Relaxed surfaces of LiIrS2 (P-3m1)

Miller indices refer to the conventional cell with roughly a = 3.6 Å, c = 5.5 Å. A slab's termination, or an adsorbate's site, needn't be the most stable one. Unless it was free, the lattice is the bulk crystal's, which may come from another functional.

A (0001) slab (6 Ir, 6 Li and 12 S atoms), relaxed in r2SCAN+rVV10:
24
Lattice="3.6026 0 0 0 6.2399 0 0 0 31.0252" pbc="T T F"
Li 0 0.029 7.498
S 0 2.077 8.739
S 1.801 5.215 8.747
Ir 1.801 3.109 9.92
Ir 0 0.025 9.995
S 1.801 1.068 11.128
S 0 4.144 11.124
Li 1.801 3.139 12.711
Li 0 6.224 12.748
S 0 2.077 14.328
S 1.801 5.203 14.329
Ir 0 0.002 15.518
Ir 1.801 3.118 15.507
S 1.801 1.043 16.697
S 0 4.157 16.696
Li 1.801 3.136 18.277
Li 0 6.22 18.315
S 0 2.052 19.897
S 1.801 5.216 19.901
Ir 1.801 3.095 21.03
Ir 0 0.011 21.105
S 1.801 1.043 22.286
S 0 4.144 22.278
Li 1.801 3.091 23.528

A (10-12) slab (7 Ir, 7 Li and 14 S atoms), relaxed in r2SCAN+rVV10:
28
Lattice="3.6026 0 0 0 8.3632 0 0 0 27.1652" pbc="T T F"
S 1.801 0.292 7.16
Ir 0 1.859 7.44
S 1.801 3.399 7.5
Li 1.801 5.89 7.551
S 0 6.361 9.253
Li 0 3.727 9.353
Ir 1.801 7.958 9.471
S 0 1.098 9.569
S 1.801 4.001 11.313
Li 1.801 1.411 11.522
Ir 0 5.565 11.516
S 1.801 7.132 11.73
S 0 1.673 13.388
Ir 1.801 3.234 13.583
Li 0 7.415 13.583
S 0 4.794 13.777
S 1.801 7.698 15.435
Ir 0 0.902 15.65
Li 1.801 5.056 15.643
S 1.801 2.467 15.852
S 0 5.369 17.596
Ir 1.801 6.873 17.694
Li 0 2.74 17.813
S 0 0.106 17.912
Li 1.801 0.577 19.614
S 1.801 3.068 19.665
Ir 0 4.608 19.725
S 1.801 6.175 20.006

A (10-10) slab (5 Ir, 5 Li and 10 S atoms), relaxed in r2SCAN+rVV10:
20
Lattice="3.6026 0 0 0 5.5684 0 0 0 28.8797" pbc="T T F"
S 0 4.041 7.208
Li 1.801 0.105 8.095
Ir 1.801 2.977 8.23
S 0 1.655 9.196
S 1.801 3.951 10.287
Li 0 0.07 11.245
Ir 0 2.837 11.311
S 1.801 1.611 12.35
S 0 3.979 13.411
Li 1.801 0 14.44
Ir 1.801 2.784 14.44
S 0 1.59 15.468
S 1.801 3.957 16.529
Ir 0 2.731 17.569
Li 0 5.498 17.634
S 1.801 1.618 18.593
S 0 3.913 19.684
Ir 1.801 2.592 20.649
Li 1.801 5.463 20.784
S 0 1.527 21.672

A (10-11) slab (12 Ir, 12 Li and 24 S atoms), relaxed in r2SCAN+rVV10:
48
Lattice="6.6322 0 0 -1.9569 6.9343 0 0 0 30.6509" pbc="T T F"
Li 4.521 6.888 7.64
S 3.301 2.804 8.185
S 2.315 6.27 8.176
Ir 2.406 0.694 8.614
Ir 1.425 4.135 8.6
S 0.409 1.998 8.844
S -0.585 5.439 8.835
Li 3.79 4.722 9.74
Li 4.727 1.429 9.758
S 2.33 0.655 10.884
S 1.362 4.129 10.875
Ir 0.43 1.991 11.264
Ir -0.551 5.462 11.259
S 5.065 3.3 11.588
S 4.086 6.769 11.586
Li 2.766 2.658 12.593
Li 1.797 6.116 12.581
S 0.42 1.991 13.657
S -0.558 5.457 13.653
Ir 5.08 3.306 13.976
Ir 4.104 6.773 13.975
S 4.079 1.15 14.275
S 3.099 4.619 14.274
Li 1.74 0.488 15.325
Li 0.761 3.961 15.326
S 5.055 3.299 16.376
S 4.077 6.765 16.377
Ir 4.053 1.144 16.675
Ir 3.073 4.611 16.676
S 2.081 2.458 16.994
S 1.102 5.927 16.998
Li -0.265 1.792 18.058
Li -1.253 5.267 18.07
S 4.069 1.149 19.063
S 3.091 4.614 19.065
Ir 2.072 2.458 19.387
Ir 1.095 5.921 19.392
S 1.14 0.32 19.776
S 0.172 3.794 19.766
Li 4.406 3.02 20.893
Li 3.387 6.661 20.91
S 2.092 2.451 21.807
S 1.129 5.944 21.816
Ir 0.096 3.755 22.037
Ir 1.076 0.314 22.051
S 5.832 1.645 22.466
S 4.861 5.114 22.475
Li 2.656 4.496 23.011

A (20-21) slab (14 Ir, 14 Li and 28 S atoms), relaxed in r2SCAN+rVV10:
56
Lattice="7.2052 0 0 1.8013 11.5655 0 0 0 24.8349" pbc="T T F"
S 1.803 4.159 7.3
S 5.402 4.163 7.305
Li 0 0.002 7.636
Ir 3.603 2.841 8.006
Ir 7.205 2.856 8.017
S 1.809 1.335 8.556
S 5.396 1.333 8.554
Li 3.597 5.436 8.571
Li 7.211 5.456 8.561
S 1.801 9.416 8.691
S 5.403 9.425 8.709
Ir 3.615 8.157 9.461
Ir 7.192 8.158 9.461
Li 3.692 10.809 9.994
Li 7.114 10.81 9.993
S 1.801 6.643 10.056
S 5.404 6.668 10.065
S 3.605 3.235 10.241
S 7.203 3.228 10.253
Ir 1.799 1.877 10.921
Ir 5.406 1.873 10.923
S 3.601 0.416 11.585
S 7.207 0.416 11.582
Li 1.805 4.546 11.618
Li 5.4 4.532 11.657
S 3.601 8.576 11.717
S 7.207 8.576 11.717
Ir 1.801 7.201 12.414
Ir 5.404 7.201 12.421
S 3.604 5.827 13.118
S 7.203 5.826 13.118
S 1.803 2.421 13.25
Li 1.805 9.87 13.178
Li 5.4 9.857 13.217
S 5.402 2.421 13.253
Ir 3.605 0.96 13.914
Ir 7.203 0.964 13.912
S 3.6 11.167 14.594
S 7.208 11.175 14.582
Li 3.513 3.594 14.841
Li 7.296 3.593 14.842
S 1.801 7.734 14.77
S 5.404 7.76 14.779
Ir 3.59 6.246 15.374
Ir 7.218 6.244 15.374
S 1.802 4.977 16.126
S 5.404 4.986 16.144
S 3.595 1.502 16.279
S 7.213 1.504 16.281
Li 7.2 8.947 16.274
Li 3.608 8.967 16.264
Ir 7.206 11.547 16.818
Ir 3.602 11.561 16.829
Li 5.404 2.835 17.198
S 1.803 10.239 17.529
S 5.402 10.244 17.535

A (10-13) slab (14 Ir, 14 Li and 28 S atoms), relaxed in r2SCAN+rVV10:
56
Lattice="7.2052 0 0 1.8013 10.8909 0 0 0 25.4862" pbc="T T F"
Li 7.205 0.288 7.348
S 3.602 2.648 7.477
S 7.205 2.658 7.494
Ir 1.812 4.113 8.064
Ir 5.393 4.113 8.064
S 3.603 5.602 8.413
S 7.205 5.621 8.419
Li 3.616 7.933 8.985
Li 7.192 7.942 8.979
S 3.592 10.81 9.054
S 7.216 10.81 9.053
Ir 3.603 1.455 9.564
Ir 7.206 1.476 9.625
S 1.82 2.919 9.989
S 5.386 2.919 9.988
Li 1.79 5.53 10.301
Li 5.416 5.531 10.301
S 1.802 8.147 10.673
S 5.403 8.149 10.675
Ir 3.598 9.644 11.158
Ir 7.21 9.644 11.159
S 3.604 0.239 11.649
S 7.204 0.236 11.67
Li 3.614 2.869 11.931
Li 7.191 2.887 11.954
S 3.603 5.449 12.253
S 7.204 5.45 12.254
Ir 1.801 6.952 12.743
Ir 5.404 6.952 12.743
S 3.604 8.454 13.232
S 7.204 8.454 13.233
Li 1.815 0.126 13.532
Li 5.392 0.144 13.556
S 1.802 2.776 13.816
S 5.403 2.774 13.837
Ir 3.597 4.26 14.327
Ir 7.21 4.259 14.328
S 1.801 5.756 14.813
S 5.404 5.755 14.812
Li 1.813 8.374 15.185
Li 5.392 8.373 15.186
S 3.621 0.094 15.498
S 7.186 0.094 15.497
Ir 1.801 1.537 15.861
Ir 5.404 1.557 15.922
S 3.592 3.094 16.433
S 7.216 3.093 16.432
Li 3.616 5.962 16.508
Li 7.192 5.971 16.501
S 3.602 8.283 17.068
S 7.205 8.302 17.073
Ir 1.79 9.791 17.422
Ir 5.415 9.791 17.422
S 1.801 0.354 17.992
S 5.404 0.364 18.009
Li 1.802 2.725 18.139

A (03-31) slab (10 Ir, 10 Li and 20 S atoms), relaxed in r2SCAN+rVV10 with the first 17 atoms held:
40
Lattice="3.6026 0 0 -1.8013 16.994 0 0 0 25.9999" pbc="T T F"
Li 0 6.619 10.955
S 0 16.375 11.249
Ir 0 3.882 11.466
S 1.801 8.384 11.684
Li 0 1.146 11.978
S 0 10.902 12.271
Ir 1.801 15.403 12.489
S 1.801 2.91 12.706
Li 1.801 12.666 13
S 0 5.428 13.294
Ir 1.801 9.929 13.511
S 0 14.43 13.728
Li 1.801 7.192 14.022
S 1.801 16.948 14.316
Ir 1.801 4.455 14.533
S 0 8.956 14.751
Li 1.801 1.718 15.045
S 0 3.996 7.135
S 1.801 15.864 8.204
Ir 1.802 3.416 8.375
Li 1.801 0.66 8.656
S 1.801 10.334 9.256
Ir -0.001 15.028 9.41
S 0 2.327 9.654
Li 0 12.151 9.805
S 1.801 4.837 10.23
Ir 0 9.499 10.462
S 1.801 13.892 10.595
S 1.802 11.459 15.404
Ir 0 15.908 15.562
S 0 3.475 15.71
Li 0.007 13.253 16.119
S 1.801 5.938 16.483
Ir 0.001 10.329 16.579
S 1.801 15.146 16.815
Li 0 7.729 17.178
Ir 0 4.735 17.577
S 1.801 9.474 17.788
Li 0 2.121 18.016
S 1.801 3.657 18.644

A (03-31) slab (10 Ir, 10 Li and 20 S atoms), relaxed in r2SCAN+rVV10 with the first 17 atoms held:
40
Lattice="3.6026 0 0 -1.8013 16.994 0 0 0 25.9999" pbc="T T F"
Li 0 6.619 10.955
S 0 16.375 11.249
Ir 0 3.882 11.466
S 1.801 8.384 11.684
Li 0 1.146 11.978
S 0 10.902 12.271
Ir 1.801 15.403 12.489
S 1.801 2.91 12.706
Li 1.801 12.666 13
S 0 5.428 13.294
Ir 1.801 9.929 13.511
S 0 14.43 13.728
Li 1.801 7.192 14.022
S 1.801 16.948 14.316
Ir 1.801 4.455 14.533
S 0 8.956 14.751
Li 1.801 1.718 15.045
S 0 4.188 7.211
S 1.801 15.875 8.214
Ir 1.801 3.444 8.392
Li 1.801 0.669 8.75
S 1.801 10.334 9.257
Ir 0 15.024 9.412
S 0 2.327 9.642
Li 0 12.147 9.812
S 1.801 4.82 10.239
Ir 0 9.496 10.462
S 1.801 13.889 10.599
S 1.801 11.46 15.402
Ir 0 15.907 15.563
S 0 3.474 15.708
Li 0 13.258 16.133
S 1.801 5.937 16.482
Ir 0 10.331 16.58
S 1.801 15.156 16.821
Li 0 7.731 17.177
Ir 0 4.734 17.576
S 1.801 9.474 17.789
Li 0 2.116 18.012
S 1.801 3.654 18.641
